Relaxed structures from a DFT study of a free-standing (-111) film of 6 cation layers cut from monoclinic (P21/c) HfO2; bare, doped with 2 In for Hf and 1 O vacancy per 44 Å² cell

They can include metastable forms, forms that only their symmetry keeps from distorting, and reference structures, such as a clean host or a free molecule. Many lattices were held, and may come from another functional. Learned potentials proposed many of the starting structures, and made any amorphous part.

A film (22 Hf, 2 In and 47 O atoms), relaxed in r2SCAN+rVV10:
71
Lattice="6.6928 0 0 3.2212 6.5086 0 0 0 31.8" pbc="T T F"
O 8.477 4.334 7.004
O 5.52 3.486 7.444
O 0.294 0.143 7.563
O 3.377 2.319 7.922
Hf 3.539 4.429 7.896
Hf 5.364 1.543 8.165
O 7.219 6.465 8.173
Hf 7.124 4.411 8.435
Hf 2.074 0.833 8.454
O 7.313 2.276 8.945
O 5.133 5.361 9.156
O 2.354 4.519 9.499
O 5.117 1.84 10.125
O 2.356 1.113 10.504
O 6.865 4.198 10.734
Hf 7.07 2.034 11.046
O 3.412 6.5 11.173
Hf 5.354 5.572 11.279
Hf 8.808 4.942 11.478
O 4.058 4.037 11.621
Hf 3.846 2.018 11.751
O 7.309 6.355 12.04
O 1.888 2.915 12.256
O 5.773 2.134 12.618
O 5.142 6.028 13.289
O 9.044 5.214 13.661
O 3.615 1.798 13.881
Hf 7.07 6.12 14.181
O 6.872 4.092 14.295
Hf 2.117 3.213 14.441
Hf 5.583 2.535 14.616
O 0.827 1.655 14.75
Hf 3.852 6.137 14.868
O 4.092 3.952 15.176
O 5.349 0.535 15.395
O 5.787 6.229 15.77
O 1.915 3.635 16.421
O 5.828 2.823 16.802
O 3.615 5.922 17.016
Hf 3.862 3.738 17.308
O 3.658 1.708 17.449
Hf 5.59 0.82 17.593
Hf 2.364 0.149 17.758
O 7.522 5.773 17.892
Hf 7.317 3.748 18.011
O 0.869 1.561 18.333
O 5.347 4.655 18.538
O 2.567 3.852 18.872
O 5.399 1.211 19.597
O 2.608 0.42 19.942
O 7.084 3.527 20.149
Hf 7.33 1.339 20.469
Hf 5.592 4.941 20.745
O 3.669 5.83 20.661
Hf 2.373 4.235 20.856
O 4.307 3.375 20.988
Hf 4.09 1.362 21.175
O 7.586 5.679 21.415
O 2.133 2.233 21.63
O 6.073 1.567 22.124
O 5.499 5.285 22.789
O 2.511 4.48 22.959
O 3.887 1.046 23.265
Hf 7.446 5.41 23.501
In 2.365 2.452 23.895
Hf 5.788 1.839 24.09
O 7.094 3.505 24.241
In 3.968 5.369 24.224
O 1.027 0.959 24.499
O 4.246 3.253 24.695
O 8.711 6.36 24.796

A film (22 Hf, 2 In and 47 O atoms), relaxed in r2SCAN+rVV10:
71
Lattice="6.6928 0 0 3.2212 6.5086 0 0 0 31.8" pbc="T T F"
O 8.469 4.35 6.991
O 5.511 3.505 7.432
O 0.285 0.164 7.549
O 3.368 2.342 7.918
Hf 3.529 4.45 7.883
Hf 5.354 1.563 8.153
O 7.207 6.485 8.151
Hf 2.064 0.853 8.442
Hf 7.115 4.432 8.422
O 7.304 2.295 8.935
O 5.124 5.381 9.143
O 2.342 4.55 9.484
O 5.109 1.849 10.114
O 2.347 1.129 10.493
O 6.856 4.215 10.722
Hf 7.061 2.051 11.035
O 0.183 0.009 11.174
Hf 5.345 5.588 11.268
Hf 8.799 4.957 11.467
O 4.046 4.051 11.597
Hf 3.838 2.034 11.74
O 7.301 6.369 12.032
O 1.879 2.93 12.246
O 5.763 2.161 12.607
O 5.136 6.022 13.282
O 9.037 5.219 13.653
O 3.607 1.807 13.87
Hf 7.062 6.127 14.171
O 6.867 4.101 14.304
Hf 2.11 3.219 14.436
Hf 5.576 2.543 14.609
O 7.509 1.658 14.727
Hf 3.847 6.141 14.86
O 4.083 3.955 15.175
O 5.342 0.54 15.386
O 5.778 6.251 15.759
O 1.911 3.614 16.422
O 5.82 2.821 16.797
O 3.61 5.914 17.006
Hf 3.851 3.733 17.312
O 3.655 1.705 17.468
Hf 5.586 0.814 17.577
Hf 2.36 0.141 17.752
O 7.513 5.766 17.869
Hf 7.314 3.741 18.011
O 0.862 1.551 18.318
O 5.345 4.65 18.54
O 2.554 3.867 18.877
O 5.413 1.172 19.59
O 2.575 0.429 19.943
O 7.082 3.478 20.149
Hf 7.321 1.313 20.457
O 3.67 5.807 20.697
Hf 5.593 4.904 20.751
Hf 2.349 4.242 20.871
O 4.282 3.331 20.962
Hf 4.101 1.3 21.159
O 7.565 5.674 21.339
O 2.107 2.199 21.711
O 6.073 1.541 22.121
O 5.474 5.143 22.795
O 2.507 4.38 22.976
O 3.862 1.076 23.258
In 7.375 5.372 23.615
Hf 2.386 2.436 23.788
Hf 5.804 1.796 24.084
In 3.942 5.348 24.185
O 7.196 3.329 24.328
O 1.155 0.92 24.39
O 4.161 3.165 24.695
O 8.798 6.366 24.809

A film (22 Hf, 2 In and 47 O atoms), relaxed in r2SCAN+rVV10:
71
Lattice="6.6928 0 0 3.2212 6.5086 0 0 0 31.8" pbc="T T F"
O 8.483 4.262 7
O 5.525 3.416 7.44
O 0.3 0.073 7.557
O 3.383 2.25 7.92
Hf 3.544 4.359 7.892
Hf 5.369 1.472 8.16
O 7.223 6.394 8.165
Hf 7.13 4.341 8.431
Hf 2.079 0.762 8.45
O 7.319 2.204 8.942
O 5.138 5.29 9.152
O 2.358 4.454 9.494
O 5.123 1.762 10.121
O 2.362 1.039 10.5
O 6.87 4.125 10.73
Hf 7.076 1.961 11.041
O 3.418 6.427 11.178
Hf 5.36 5.498 11.277
Hf 8.813 4.867 11.475
O 4.062 3.961 11.611
Hf 3.852 1.943 11.747
O 7.315 6.279 12.039
O 1.894 2.84 12.252
O 5.778 2.066 12.612
O 5.15 5.939 13.291
O 9.051 5.133 13.66
O 3.622 1.717 13.877
Hf 7.075 6.039 14.182
O 6.881 4.012 14.302
Hf 2.125 3.131 14.439
Hf 5.592 2.453 14.612
O 0.833 1.571 14.736
Hf 3.862 6.054 14.869
O 4.1 3.867 15.174
O 5.358 0.451 15.393
O 5.794 6.157 15.776
O 1.925 3.538 16.421
O 5.835 2.734 16.798
O 3.625 5.827 17.015
Hf 3.873 3.645 17.305
O 3.67 1.616 17.462
Hf 5.603 0.725 17.585
Hf 2.373 0.059 17.772
O 7.53 5.678 17.893
Hf 7.324 3.65 18.008
O 0.875 1.468 18.329
O 5.357 4.562 18.546
O 2.573 3.758 18.867
O 5.414 1.095 19.589
O 2.607 0.338 19.977
O 7.098 3.424 20.149
Hf 0.62 1.241 20.494
O 3.684 5.719 20.656
Hf 2.381 4.152 20.839
Hf 5.599 4.837 20.759
O 4.299 3.269 20.977
Hf 4.137 1.257 21.184
O 7.587 5.572 21.415
O 2.12 2.162 21.711
O 6.065 1.412 22.09
O 5.514 5.093 22.82
O 2.528 4.376 22.949
O 3.789 0.927 23.247
Hf 7.473 5.335 23.503
Hf 2.394 2.371 23.799
In 5.822 1.814 24.196
In 3.969 5.338 24.234
O 7.261 3.424 24.284
O 1.258 0.868 24.51
O 4.087 3.166 24.714
O 8.752 6.248 24.8

A bulk crystal (In2O3), relaxed in r2SCAN+rVV10 with the lattice free:
{"group": "Ia-3", "cell": {"a": 10.133}, "sites": [["In", "8b", 0.25, 0.25, 0.25], ["In", "24d", 0, 0.25, 0.4661], ["O", "48e", 0.1096, 0.1547, 0.618]]}

A film (22 Hf, 2 In and 47 O atoms), relaxed in r2SCAN+rVV10:
71
Lattice="6.6928 0 0 3.2212 6.5086 0 0 0 32.2" pbc="T T F"
O 8.476 4.325 7.011
O 5.522 3.472 7.448
O 0.296 0.126 7.565
O 3.379 2.295 7.898
Hf 3.54 4.41 7.898
Hf 5.366 1.527 8.168
O 7.227 6.448 8.207
Hf 7.126 4.393 8.443
Hf 2.076 0.819 8.457
O 7.314 2.258 8.947
O 5.132 5.344 9.159
O 2.363 4.481 9.506
O 5.117 1.84 10.126
O 2.356 1.103 10.505
O 6.867 4.183 10.737
Hf 7.071 2.02 11.05
O 3.41 6.484 11.162
Hf 5.356 5.559 11.277
Hf 8.81 4.927 11.48
O 4.063 4.025 11.637
Hf 3.847 2.006 11.753
O 7.309 6.341 12.035
O 1.889 2.901 12.263
O 5.777 2.108 12.622
O 5.139 6.034 13.285
O 9.044 5.205 13.659
O 3.613 1.787 13.882
Hf 7.069 6.108 14.177
O 6.873 4.077 14.273
Hf 2.117 3.203 14.447
Hf 5.579 2.533 14.618
O 0.834 1.649 14.784
Hf 3.857 6.121 14.866
O 4.08 3.942 15.175
O 5.35 0.524 15.384
O 5.794 6.179 15.769
O 1.909 3.676 16.435
O 5.823 2.833 16.785
O 3.609 5.921 17.017
Hf 3.844 3.727 17.329
O 3.637 1.695 17.376
Hf 5.581 0.825 17.556
Hf 2.35 0.154 17.755
Hf 7.312 3.749 18.005
O 7.526 5.786 17.97
O 0.853 1.578 18.299
O 5.336 4.63 18.507
O 2.617 3.813 18.969
O 5.411 1.363 19.521
O 2.492 0.471 19.885
O 7.077 3.532 20.118
Hf 7.308 1.401 20.432
In 5.56 4.975 20.678
O 3.557 5.846 20.695
Hf 2.188 4.389 20.924
In 4.087 1.185 21.108
O 7.485 5.643 21.541
O 2.284 2.38 21.582
O 5.96 1.845 22.003
O 5.37 4.909 22.739
O 2.534 4.437 23.008
O 3.837 0.984 23.308
Hf 2.406 2.46 23.707
O 1.049 0.894 23.811
Hf 7.224 5.375 23.825
Hf 5.789 1.774 23.994
Hf 4.118 5.354 24.24
O 7.25 3.305 24.292
O 4.134 3.147 24.646
O 8.886 6.335 24.747
O 5.831 5.578 25.189

A film (22 Hf, 2 In and 47 O atoms), relaxed in r2SCAN+rVV10:
71
Lattice="6.6928 0 0 3.2212 6.5086 0 0 0 32.2" pbc="T T F"
O 8.488 4.32 7.008
O 5.532 3.469 7.445
O 0.306 0.126 7.562
O 3.39 2.298 7.911
Hf 3.551 4.41 7.896
Hf 5.377 1.525 8.166
O 7.234 6.448 8.189
Hf 7.136 4.392 8.439
Hf 2.086 0.817 8.455
O 7.325 2.257 8.946
O 5.144 5.343 9.157
O 2.369 4.491 9.501
O 5.129 1.829 10.126
O 2.368 1.098 10.504
O 6.878 4.18 10.736
Hf 7.082 2.017 11.049
O 3.422 6.482 11.168
Hf 5.366 5.555 11.278
Hf 8.82 4.924 11.479
O 4.071 4.02 11.627
Hf 3.86 2.001 11.752
O 7.322 6.337 12.036
O 1.901 2.897 12.261
O 5.787 2.111 12.623
O 5.154 6.018 13.286
O 9.055 5.198 13.66
O 3.627 1.777 13.882
Hf 7.081 6.101 14.179
O 6.886 4.07 14.285
Hf 2.131 3.194 14.444
Hf 5.594 2.522 14.622
O 0.844 1.637 14.77
Hf 3.867 6.114 14.865
O 4.098 3.934 15.171
O 5.361 0.514 15.396
O 5.803 6.183 15.768
O 1.922 3.643 16.43
O 5.843 2.81 16.801
O 3.619 5.913 17.01
Hf 3.859 3.717 17.323
O 3.661 1.679 17.386
Hf 5.591 0.807 17.57
Hf 2.362 0.139 17.752
O 7.535 5.768 17.946
Hf 7.337 3.74 18.017
O 0.842 1.542 18.338
O 5.346 4.632 18.506
O 2.617 3.773 18.919
O 5.377 1.265 19.602
O 2.589 0.495 19.876
O 7.051 3.495 20.129
Hf 7.342 1.398 20.452
In 5.586 4.939 20.685
O 3.675 5.894 20.743
In 2.255 4.401 20.893
Hf 4.089 1.127 21.178
O 2.378 2.316 21.613
O 7.477 5.714 21.573
O 5.899 1.848 22.001
O 5.402 4.851 22.761
O 2.479 4.428 23.087
O 3.843 0.98 23.302
O 1.039 0.881 23.743
Hf 2.396 2.464 23.736
Hf 7.234 5.343 23.846
Hf 5.783 1.775 24.017
Hf 4.116 5.356 24.224
O 7.24 3.276 24.366
O 4.138 3.128 24.66
O 8.887 6.359 24.774
O 5.818 5.59 25.192

A film (22 Hf, 2 In and 47 O atoms), relaxed in r2SCAN+rVV10:
71
Lattice="6.6928 0 0 3.2212 6.5086 0 0 0 31.8" pbc="T T F"
O 8.477 4.386 7.011
O 5.516 3.547 7.455
O 0.291 0.215 7.573
Hf 3.535 4.5 7.908
O 3.375 2.4 7.981
O 3.981 0.025 8.137
Hf 5.359 1.608 8.179
Hf 7.121 4.482 8.439
Hf 2.07 0.899 8.469
O 7.311 2.343 8.967
O 5.131 5.427 9.166
O 2.336 4.639 9.499
O 5.122 1.853 10.145
O 2.354 1.158 10.524
O 6.864 4.255 10.746
Hf 7.065 2.089 11.066
O 0.196 0.053 11.251
Hf 5.353 5.621 11.296
Hf 8.807 4.989 11.492
O 4.04 4.08 11.568
Hf 3.847 2.071 11.769
O 7.314 6.401 12.074
O 1.885 2.966 12.276
O 5.76 2.257 12.63
O 5.16 5.954 13.32
O 9.043 5.217 13.691
O 3.62 1.823 13.891
Hf 7.071 6.139 14.205
Hf 2.12 3.22 14.473
O 6.892 4.125 14.462
O 7.499 1.653 14.653
Hf 5.587 2.544 14.654
Hf 3.856 6.151 14.889
O 4.093 3.953 15.236
O 5.349 0.547 15.433
O 5.773 6.396 15.765
O 1.957 3.409 16.495
O 5.831 2.748 16.849
O 3.629 5.889 17.004
Hf 3.862 3.693 17.368
Hf 5.607 0.742 17.652
O 7.488 5.704 17.738
Hf 2.37 0.117 17.777
O 3.722 1.689 17.76
Hf 7.347 3.694 18.05
O 0.834 1.479 18.4
O 5.366 4.623 18.522
O 2.562 4.07 18.897
O 5.522 0.647 19.777
O 2.54 0.356 19.95
O 7.11 3.301 20.142
Hf 0.678 1.242 20.574
In 5.598 4.727 20.686
O 4.226 3.203 20.946
In 2.328 4.241 20.952
Hf 4.066 1.203 21.195
O 7.33 5.52 21.686
O 2.113 2.107 21.806
O 4.185 5.904 21.86
O 5.987 1.542 22.141
O 2.466 4.391 23.094
O 3.827 0.992 23.302
Hf 2.367 2.442 23.786
Hf 7.393 5.413 23.769
Hf 3.972 5.565 23.931
Hf 5.74 1.872 24.078
O 7.139 3.378 24.109
O 1.012 1.042 24.355
O 4.159 3.188 24.567
O 5.723 5.46 24.729
O 8.867 6.343 24.789

A film (22 Hf, 2 In and 47 O atoms), relaxed in r2SCAN+rVV10:
71
Lattice="6.6928 0 0 3.2212 6.5086 0 0 0 32.3" pbc="T T F"
O 8.472 4.352 7.015
O 5.511 3.516 7.458
O 0.293 0.16 7.577
O 3.374 2.343 7.936
Hf 3.535 4.456 7.901
Hf 5.355 1.568 8.185
O 7.214 6.486 8.189
Hf 7.119 4.431 8.447
Hf 2.07 0.859 8.473
O 7.304 2.296 8.954
O 5.128 5.387 9.187
O 2.35 4.546 9.501
O 5.114 1.857 10.143
O 2.339 1.144 10.517
O 6.853 4.202 10.743
Hf 7.06 2.051 11.067
O 0.197 0.005 11.233
Hf 5.352 5.594 11.293
Hf 8.795 4.941 11.472
O 4.06 4.052 11.617
Hf 3.839 2.04 11.776
O 7.303 6.381 11.967
O 1.872 2.926 12.277
O 5.776 2.156 12.656
O 5.132 6.015 13.393
O 9.057 5.159 13.624
O 3.612 1.853 13.912
In 7.1 6.157 14.127
O 6.875 4.096 14.45
Hf 2.095 3.197 14.51
Hf 5.58 2.563 14.66
O 0.855 1.607 14.815
Hf 3.707 6.092 14.8
O 4.111 3.996 15.219
O 5.336 0.533 15.394
O 1.95 3.612 16.486
O 5.837 2.809 16.838
O 3.805 5.985 16.887
O 3.692 1.727 17.386
Hf 3.864 3.747 17.379
Hf 5.595 0.815 17.591
O 7.489 5.746 17.678
In 2.372 0.217 17.958
Hf 7.314 3.744 18.071
O 0.784 1.576 18.428
O 5.346 4.596 18.637
O 2.543 3.93 18.942
O 5.329 1.102 19.622
O 2.543 0.419 20.093
O 7.078 3.491 20.224
Hf 7.266 1.305 20.53
O 3.617 5.799 20.708
Hf 5.553 4.879 20.803
Hf 2.314 4.258 21.001
O 4.246 3.316 21.06
Hf 4.066 1.284 21.242
O 7.497 5.624 21.557
O 2.079 2.22 21.783
O 6.007 1.521 22.149
O 5.324 5.244 22.798
O 2.533 4.458 23.129
O 3.821 1.032 23.337
Hf 2.367 2.478 23.829
Hf 7.233 5.401 23.856
Hf 5.771 1.767 24.122
O 7.149 3.35 24.16
O 1.062 0.976 24.319
Hf 4.128 5.384 24.389
O 4.15 3.16 24.726
O 8.837 6.337 24.843
O 5.877 5.499 25.285

A film (22 Hf, 2 In and 47 O atoms), relaxed in r2SCAN+rVV10:
71
Lattice="6.6928 0 0 3.2212 6.5086 0 0 0 32.3" pbc="T T F"
O 8.507 4.365 6.995
O 5.551 3.523 7.447
O 0.326 0.188 7.57
O 3.409 2.365 7.949
Hf 3.574 4.473 7.878
Hf 5.392 1.583 8.184
O 7.245 6.504 8.166
Hf 7.155 4.451 8.431
Hf 2.103 0.876 8.473
O 7.341 2.316 8.969
O 5.16 5.401 9.168
O 2.385 4.579 9.471
O 5.147 1.853 10.146
O 2.388 1.141 10.522
O 6.895 4.24 10.738
Hf 7.086 2.07 11.079
O 0.237 0.028 11.25
Hf 5.384 5.615 11.296
Hf 8.851 4.944 11.445
O 4.087 4.072 11.575
Hf 3.866 2.076 11.776
O 7.382 6.397 12.003
O 1.91 2.947 12.257
O 5.789 2.231 12.652
O 5.292 5.992 13.356
O 9.02 5.166 13.591
O 3.613 1.78 13.88
Hf 7.222 6.133 14.045
Hf 2.114 3.204 14.538
O 6.879 4.185 14.522
Hf 5.593 2.551 14.693
O 0.846 1.669 14.773
In 3.805 6.095 14.811
O 4.086 3.908 15.212
O 5.265 0.547 15.4
O 1.934 3.58 16.503
O 5.83 2.788 16.842
O 3.776 5.951 16.941
O 3.674 1.708 17.423
Hf 3.847 3.73 17.397
Hf 5.575 0.784 17.604
O 7.458 5.719 17.668
In 2.344 0.191 17.97
Hf 7.296 3.719 18.096
O 7.455 1.561 18.449
O 5.334 4.554 18.662
O 2.522 3.921 18.958
O 5.313 1.058 19.637
O 2.525 0.385 20.106
O 7.065 3.462 20.247
Hf 7.248 1.274 20.547
O 3.602 5.768 20.735
Hf 5.536 4.848 20.823
Hf 2.298 4.227 21.022
O 4.228 3.282 21.072
Hf 4.049 1.251 21.257
O 7.48 5.594 21.577
O 2.064 2.187 21.799
O 5.988 1.492 22.164
O 5.307 5.209 22.818
O 2.517 4.425 23.147
O 3.805 1 23.353
Hf 2.35 2.444 23.846
Hf 7.215 5.369 23.874
Hf 5.754 1.735 24.138
O 7.132 3.318 24.174
O 1.045 0.943 24.335
Hf 4.111 5.35 24.409
O 4.133 3.127 24.744
O 8.82 6.305 24.859
O 5.861 5.467 25.305

A film (22 Hf, 2 In and 47 O atoms), relaxed in r2SCAN+rVV10:
71
Lattice="6.6928 0 0 3.2212 6.5086 0 0 0 32.2" pbc="T T F"
O 8.487 4.347 7.001
O 5.531 3.496 7.437
O 0.306 0.147 7.555
O 3.389 2.319 7.892
Hf 3.55 4.433 7.888
Hf 5.376 1.55 8.157
O 7.236 6.471 8.191
Hf 2.085 0.842 8.448
Hf 7.135 4.415 8.432
O 7.322 2.281 8.934
O 5.143 5.368 9.152
O 2.373 4.502 9.495
O 5.124 1.868 10.114
O 2.366 1.128 10.495
O 6.874 4.209 10.726
Hf 7.079 2.045 11.038
O 3.421 6.508 11.142
Hf 5.364 5.586 11.269
Hf 8.816 4.956 11.466
O 4.076 4.054 11.641
Hf 3.86 2.031 11.743
O 7.312 6.368 12.024
O 1.898 2.928 12.243
O 5.789 2.113 12.614
O 5.144 6.089 13.285
O 9.053 5.242 13.632
O 3.618 1.826 13.876
O 6.868 4.107 14.227
Hf 7.074 6.135 14.171
Hf 2.117 3.24 14.419
Hf 5.579 2.57 14.616
O 0.842 1.689 14.82
Hf 3.85 6.158 14.844
O 4.084 3.994 15.156
O 5.347 0.535 15.347
O 5.848 6.215 15.821
O 1.941 3.8 16.367
O 5.734 2.887 16.745
O 3.612 5.964 16.977
Hf 3.839 3.818 17.3
In 5.572 0.894 17.521
O 3.576 1.727 17.526
Hf 2.217 0.259 17.757
In 7.309 3.653 17.97
O 0.846 1.573 18.369
O 5.504 4.807 18.448
O 2.512 4.185 18.84
O 5.389 0.962 19.601
O 2.589 0.401 19.914
O 7.078 3.446 20.203
Hf 7.29 1.288 20.48
Hf 5.604 4.872 20.722
O 4.258 3.295 20.79
O 3.696 5.795 20.755
Hf 2.336 4.253 20.9
Hf 4.095 1.268 21.137
O 7.521 5.617 21.484
O 2.139 2.198 21.688
O 6.007 1.571 22.066
O 5.39 5.075 22.728
O 2.558 4.408 23.043
O 3.852 0.987 23.25
Hf 2.4 2.434 23.746
Hf 7.269 5.348 23.784
Hf 5.8 1.725 24.043
O 1.086 0.901 24.115
O 7.207 3.298 24.171
Hf 4.16 5.329 24.293
O 4.176 3.113 24.654
O 8.874 6.296 24.766
O 5.898 5.489 25.199

A film (22 Hf, 2 In and 47 O atoms), relaxed in r2SCAN+rVV10:
71
Lattice="6.6928 0 0 3.2212 6.5086 0 0 0 32.3" pbc="T T F"
O 8.526 4.319 7.004
O 5.557 3.513 7.472
O 0.338 0.165 7.554
Hf 3.568 4.468 7.906
O 3.422 2.37 7.97
O 7.232 6.486 8.095
Hf 5.399 1.556 8.18
Hf 2.115 0.893 8.432
Hf 7.185 4.43 8.434
O 7.335 2.292 8.952
O 5.18 5.391 9.137
O 2.411 4.659 9.525
O 5.153 1.712 10.15
O 2.375 1.108 10.466
O 6.911 4.192 10.681
Hf 7.08 2.03 11.089
Hf 5.378 5.532 11.124
O 3.526 6.501 11.428
O 4.105 4.055 11.639
Hf 8.806 4.952 11.591
Hf 3.849 2.005 11.809
O 1.917 2.94 12.211
O 7.065 6.285 12.162
O 5.749 2.154 12.599
O 9.112 5.176 13.66
O 3.613 1.827 13.875
O 6.848 4.074 14.264
In 7.157 6.14 14.4
Hf 2.091 3.192 14.526
O 0.831 1.625 14.579
Hf 5.587 2.536 14.677
In 3.767 6.091 15.057
O 4.072 3.888 15.269
O 5.367 0.606 15.543
O 5.697 6.249 15.829
O 1.884 3.586 16.491
O 5.832 2.809 16.872
O 3.57 5.857 17.234
Hf 3.841 3.705 17.423
O 3.635 1.681 17.568
Hf 5.576 0.802 17.694
Hf 2.341 0.111 17.847
O 7.49 5.743 17.942
Hf 7.311 3.717 18.117
O 0.852 1.542 18.42
O 5.351 4.601 18.64
O 2.537 3.814 18.998
O 5.386 1.171 19.693
O 2.577 0.397 20.035
O 7.073 3.471 20.261
Hf 7.313 1.297 20.549
O 3.632 5.787 20.691
Hf 5.572 4.88 20.822
Hf 2.335 4.249 21.016
O 4.272 3.32 21.115
Hf 4.086 1.276 21.258
O 7.515 5.625 21.565
O 2.11 2.197 21.797
O 6.04 1.481 22.178
O 5.336 5.291 22.804
O 2.554 4.457 23.143
O 3.846 1.035 23.358
Hf 2.392 2.478 23.848
Hf 7.256 5.406 23.866
Hf 5.796 1.767 24.138
O 7.163 3.353 24.137
O 1.089 0.989 24.375
Hf 4.148 5.389 24.404
O 4.171 3.167 24.74
O 8.861 6.332 24.858
O 5.902 5.486 25.296

A film (22 Hf, 2 In and 47 O atoms), relaxed in r2SCAN+rVV10:
71
Lattice="6.6928 0 0 3.2212 6.5086 0 0 0 32.2" pbc="T T F"
O 8.465 4.358 6.99
O 5.509 3.508 7.427
O 0.284 0.16 7.543
O 3.366 2.333 7.886
Hf 3.528 4.446 7.88
Hf 5.353 1.563 8.144
O 7.213 6.483 8.173
Hf 2.063 0.852 8.433
Hf 7.113 4.429 8.422
O 7.301 2.293 8.922
O 5.121 5.379 9.14
O 2.348 4.521 9.487
O 5.104 1.875 10.101
O 2.343 1.137 10.481
O 6.852 4.217 10.715
Hf 7.06 2.055 11.023
O 0.178 0.01 11.141
Hf 5.343 5.594 11.26
Hf 8.794 4.965 11.463
O 4.052 4.061 11.627
Hf 3.832 2.039 11.727
O 7.293 6.377 12.013
O 1.875 2.937 12.233
O 5.763 2.128 12.596
O 5.126 6.077 13.272
O 9.033 5.252 13.649
O 3.598 1.833 13.858
O 6.857 4.108 14.222
Hf 7.048 6.148 14.17
Hf 2.098 3.243 14.426
Hf 5.56 2.577 14.58
O 7.5 1.686 14.783
Hf 3.844 6.161 14.851
O 4.077 3.98 15.17
O 5.303 0.571 15.4
O 5.802 6.197 15.76
O 1.933 3.744 16.383
O 5.789 2.864 16.742
O 3.508 5.96 16.969
Hf 3.841 3.836 17.313
Hf 5.663 0.992 17.519
O 3.726 1.751 17.546
In 2.277 0.282 17.746
In 7.323 3.725 18.006
O 7.474 1.614 18.36
O 5.484 4.766 18.465
O 2.518 4.19 18.856
O 5.368 0.915 19.54
O 2.556 0.411 19.979
O 7.074 3.441 20.231
Hf 7.293 1.278 20.476
Hf 5.59 4.875 20.726
O 4.253 3.28 20.79
O 3.673 5.791 20.782
Hf 2.328 4.244 20.924
Hf 4.081 1.26 21.143
O 7.518 5.618 21.487
O 2.128 2.199 21.707
O 6 1.557 22.057
O 5.385 5.065 22.739
O 2.55 4.402 23.059
O 3.845 0.981 23.248
Hf 2.393 2.427 23.759
Hf 7.26 5.341 23.792
Hf 5.794 1.719 24.038
O 1.079 0.893 24.119
O 7.199 3.291 24.179
Hf 4.155 5.323 24.302
O 4.173 3.104 24.659
O 8.865 6.295 24.769
O 5.893 5.486 25.21
